Relaxed crystal structures

MgAl2O4 (Imma), relaxed in r2SCAN:
{"group": "Imma", "cell": {"a": 5.651, "b": 5.715, "c": 8.04}, "sites": [["Mg", "4c", 0.25, 0.25, 0.25], ["Al", "4e", 0, 0.25, 0.6345], ["Al", "4a", 0, 0, 0], ["O", "8h", 0, 0.0008, 0.2346], ["O", "8i", 0.2354, 0.25, -0.0034]]}

MgAl2O4 (Imma), relaxed in r2SCANh:
{"group": "Imma", "cell": {"a": 5.634, "b": 5.699, "c": 8.02}, "sites": [["Mg", "4c", 0.25, 0.25, 0.25], ["Al", "4e", 0, 0.25, 0.6346], ["Al", "4a", 0, 0, 0], ["O", "8h", 0, 0.0008, 0.2345], ["O", "8i", 0.2354, 0.25, -0.0034]]}

MgAlRhO4 (Imma), relaxed in r2SCAN:
{"group": "Imma", "cell": {"a": 5.761, "b": 5.981, "c": 8.346}, "sites": [["Al", "4c", 0.25, 0.25, 0.25], ["Mg", "4e", 0, 0.25, 0.6287], ["Rh", "4a", 0, 0, 0], ["O", "8h", 0, 0.0336, 0.2461], ["O", "8i", 0.2381, 0.25, 0.0234]]}

MgScAlO4 (Imma), relaxed in r2SCAN:
{"group": "Imma", "cell": {"a": 5.859, "b": 6.062, "c": 8.431}, "sites": [["Al", "4c", 0.25, 0.25, 0.25], ["Mg", "4e", 0, 0.25, 0.6215], ["Sc", "4a", 0, 0, 0], ["O", "8h", 0, 0.033, 0.2482], ["O", "8i", 0.2385, 0.25, 0.0225]]}

MgAlBO4 (Imma), relaxed in r2SCAN:
{"group": "Imma", "cell": {"a": 5.322, "b": 5.441, "c": 7.62}, "sites": [["Mg", "4c", 0.25, 0.25, 0.25], ["B", "4e", 0, 0.25, 0.6408], ["Al", "4a", 0, 0, 0], ["O", "8h", 0, -0.0243, 0.2536], ["O", "8i", 0.2515, 0.25, -0.0094]]}

MgAlBO4 (C2/m), relaxed in r2SCAN:
{"group": "C2/m", "cell": {"a": 9.359, "b": 5.419, "c": 5.982, "beta": 120.94}, "sites": [["Mg", "2a", 0, 0, 0], ["Mg", "2c", 0, 0, 0.5], ["Al", "4e", 0.25, 0.25, 0], ["B", "4i", 0.4182, 0, 0.7378], ["O", "8j", 0.0024, 0.2756, 0.2453], ["O", "4i", 0.7707, 0, 0.8413], ["O", "4i", 0.7259, 0, 0.2351]]}

MgAlRhO4 (Imma), relaxed in r2SCAN:
{"group": "Imma", "cell": {"a": 5.797, "b": 5.888, "c": 8.25}, "sites": [["Mg", "4c", 0.25, 0.25, 0.25], ["Al", "4e", 0, 0.25, 0.6357], ["Rh", "4a", 0, 0, 0], ["O", "8h", 0, 0.0039, 0.2491], ["O", "8i", 0.2481, 0.25, -0.0035]]}
